Relaxed structures: Fm-3m LiCl(100) on F-43m LiZnN(110)

4 cells of LiCl(100) on 3 of LiZnN(110), with [001] along [001]; the film is strained by +1.4% and −4.4% in the plane and +1.4% along its normal. The learned potential PET-MAD placed the film on the substrate, for up to three pairs of terminations. DFT then relaxed up to 6 Å on each side of the interface, with the rest of the substrate held and the rest of the film rigid, and the same atoms of each slab alone.

The interface (32 Cl, 71 Li, 39 N and 39 Zn atoms), relaxed in r2SCAN+rVV10:
181
Lattice="0 4.8597 0 -10.309 0 0 0 0 56" pbc="T T F"
Li -6.876 0.002 6.879
Li -3.439 0.002 6.879
Li -0.003 0.002 6.879
N -8.588 3.62 7.236
N -5.152 3.62 7.236
N -1.715 3.62 7.236
Zn -6.872 2.649 7.394
Zn -3.436 2.649 7.394
Zn 0 2.649 7.394
Zn -8.592 4.84 8.835
Zn -5.156 4.84 8.835
Zn -1.72 4.84 8.835
N -6.872 1.208 8.859
N -3.436 1.208 8.859
N 0 1.208 8.859
Li -8.59 2.38 8.973
Li -5.154 2.38 8.973
Li -1.718 2.38 8.973
Li -6.873 0.005 10.592
Li -3.437 0.005 10.592
Li 0 0.005 10.592
Zn -6.872 2.446 10.632
Zn -3.436 2.446 10.632
Zn 0.001 2.446 10.632
N -8.59 3.646 10.622
N -5.154 3.646 10.622
N -1.717 3.646 10.622
Zn -8.591 0 12.318
Zn -5.154 0 12.318
Zn -1.718 0 12.318
N -6.873 1.215 12.318
N -3.436 1.215 12.318
N 0 1.215 12.318
Li -8.591 2.43 12.318
Li -5.154 2.43 12.318
Li -1.718 2.43 12.318
Li -6.873 0 14.036
Li -3.436 0 14.036
Li 0 0 14.036
Zn -6.873 2.43 14.036
Zn -3.436 2.43 14.036
Zn 0 2.43 14.036
N -8.591 3.645 14.036
N -5.154 3.645 14.036
N -1.718 3.645 14.036
Zn -8.591 0 15.755
Zn -5.154 0 15.755
Zn -1.718 0 15.755
N -6.873 1.215 15.755
N -3.436 1.215 15.755
N 0 1.215 15.755
Li -8.591 2.43 15.755
Li -5.154 2.43 15.755
Li -1.718 2.43 15.755
Li -6.873 0 17.473
Li -3.436 0 17.473
Li 0 0 17.473
Zn -6.873 2.43 17.473
Zn -3.436 2.43 17.473
Zn 0 2.43 17.473
N -8.591 3.645 17.473
N -5.154 3.645 17.473
N -1.718 3.645 17.473
Zn -8.591 0 19.191
Zn -5.154 0 19.191
Zn -1.718 0 19.191
N -6.873 1.215 19.191
N -3.436 1.215 19.191
N 0 1.215 19.191
Li -8.591 2.43 19.191
Li -5.154 2.43 19.191
Li -1.718 2.43 19.191
Li -6.873 0 20.909
Li -3.436 0 20.909
Li 0 0 20.909
Zn -6.873 2.43 20.909
Zn -3.436 2.43 20.909
Zn 0 2.43 20.909
N -8.591 3.645 20.909
N -5.154 3.645 20.909
N -1.718 3.645 20.909
Zn -8.591 0 22.627
Zn -5.154 0 22.627
Zn -1.718 0 22.627
N -6.873 1.215 22.627
N -3.436 1.215 22.627
N 0 1.215 22.627
Li -8.591 2.43 22.627
Li -5.154 2.43 22.627
Li -1.718 2.43 22.627
Zn -10.306 2.466 24.314
Zn -6.884 2.464 24.293
Zn -3.422 2.457 24.301
N -5.153 3.641 24.302
N -8.599 3.652 24.346
N -1.714 3.651 24.341
Li -10.278 0.03 24.393
Li -6.939 0.025 24.395
Li -3.424 0.021 24.355
Li -5.152 2.38 25.918
Li -8.571 2.403 25.977
Li -1.708 2.354 26
Zn -5.16 4.847 26.047
N -6.875 1.211 26.075
N -3.436 1.207 26.062
N -0.013 1.235 26.12
Zn -1.724 4.832 26.122
Zn -8.633 0.034 26.27
Zn -6.806 2.643 27.509
Zn -3.478 2.648 27.5
Zn -10.274 2.747 27.549
N -5.142 3.651 27.645
N -8.522 3.583 27.782
N -1.753 3.587 27.752
Li -6.729 0.077 28.079
Li -3.528 0.063 28.068
Li -0.53 0.167 28.353
Li -8.196 3.482 29.713
Li -2.088 3.403 29.817
Cl -2.161 1.034 30.086
Cl -7.427 1.072 30.282
Cl -10.15 3.545 30.937
Cl -4.586 3.507 30.914
Li -4.937 1.091 31.039
Li -9.786 1.117 31.183
Li -4.752 3.521 33.297
Cl -9.957 1.102 33.516
Cl -4.811 1.091 33.49
Li -9.993 3.534 33.529
Cl -7.407 3.524 33.485
Cl -2.201 3.523 33.596
Li -7.329 1.093 33.671
Li -2.272 1.092 33.675
Li -9.958 1.097 36.106
Cl -7.38 1.097 36.106
Li -4.803 1.097 36.106
Cl -2.226 1.097 36.106
Cl -9.958 3.526 36.106
Li -7.38 3.526 36.106
Cl -4.803 3.526 36.106
Li -2.226 3.526 36.106
Cl -9.958 1.097 38.683
Li -7.38 1.097 38.683
Cl -4.803 1.097 38.683
Li -2.226 1.097 38.683
Li -9.958 3.526 38.683
Cl -7.38 3.526 38.683
Li -4.803 3.526 38.683
Cl -2.226 3.526 38.683
Li -9.958 1.097 41.26
Cl -7.38 1.097 41.26
Li -4.803 1.097 41.26
Cl -2.226 1.097 41.26
Cl -9.958 3.526 41.26
Li -7.38 3.526 41.26
Cl -4.803 3.526 41.26
Li -2.226 3.526 41.26
Cl -9.958 1.097 43.837
Li -7.38 1.097 43.837
Cl -4.803 1.097 43.837
Li -2.226 1.097 43.837
Li -9.958 3.526 43.837
Cl -7.38 3.526 43.837
Li -4.803 3.526 43.837
Cl -2.226 3.526 43.837
Cl -7.381 1.095 46.385
Cl -2.226 1.095 46.385
Cl -9.958 3.525 46.385
Cl -4.803 3.525 46.385
Li -9.945 1.099 46.451
Li -4.79 1.099 46.451
Li -7.367 3.529 46.451
Li -2.213 3.529 46.451
Li -7.376 1.098 48.829
Li -2.221 1.098 48.829
Li -9.953 3.527 48.829
Li -4.799 3.527 48.829
Cl -9.954 1.095 49.017
Cl -4.799 1.095 49.017
Cl -7.376 3.525 49.017
Cl -2.222 3.525 49.017

The strained slab of Fm-3m LiCl(100) alone (32 Cl and 32 Li atoms), relaxed in r2SCAN+rVV10:
64
Lattice="0 4.8597 0 -10.309 0 0 0 0 32" pbc="T T F"
Cl -7.685 1.021 6.95
Cl -2.534 1.023 6.957
Cl -10.263 3.451 6.954
Cl -5.111 3.455 6.954
Li -10.271 1.024 7.149
Li -7.679 3.453 7.146
Li -5.117 1.026 7.154
Li -2.535 3.456 7.153
Li -7.691 1.025 9.514
Li -2.531 1.026 9.512
Li -10.267 3.454 9.493
Li -5.11 3.456 9.507
Cl -10.265 1.023 9.586
Cl -5.11 1.024 9.589
Cl -7.687 3.454 9.588
Cl -2.531 3.454 9.587
Li -10.266 1.024 12.139
Cl -7.689 1.024 12.139
Li -5.112 1.024 12.139
Cl -2.535 1.024 12.139
Cl -10.266 3.454 12.139
Li -7.689 3.454 12.139
Cl -5.112 3.454 12.139
Li -2.535 3.454 12.139
Cl -10.266 1.024 14.716
Li -7.689 1.024 14.716
Cl -5.112 1.024 14.716
Li -2.535 1.024 14.716
Li -10.266 3.454 14.716
Cl -7.689 3.454 14.716
Li -5.112 3.454 14.716
Cl -2.535 3.454 14.716
Li -10.266 1.024 17.293
Cl -7.689 1.024 17.293
Li -5.112 1.024 17.293
Cl -2.535 1.024 17.293
Cl -10.266 3.454 17.293
Li -7.689 3.454 17.293
Cl -5.112 3.454 17.293
Li -2.535 3.454 17.293
Cl -10.266 1.024 19.87
Li -7.689 1.024 19.87
Cl -5.112 1.024 19.87
Li -2.535 1.024 19.87
Li -10.266 3.454 19.87
Cl -7.689 3.454 19.87
Li -5.112 3.454 19.87
Cl -2.535 3.454 19.87
Cl -7.689 1.023 22.418
Cl -2.535 1.023 22.418
Cl -10.267 3.453 22.418
Cl -5.112 3.453 22.418
Li -10.253 1.027 22.484
Li -5.099 1.027 22.484
Li -7.676 3.457 22.484
Li -2.522 3.457 22.484
Li -7.685 1.026 24.862
Li -2.53 1.026 24.862
Li -10.262 3.455 24.862
Li -5.107 3.455 24.862
Cl -10.262 1.023 25.05
Cl -5.108 1.023 25.05
Cl -7.685 3.453 25.05
Cl -2.53 3.453 25.05
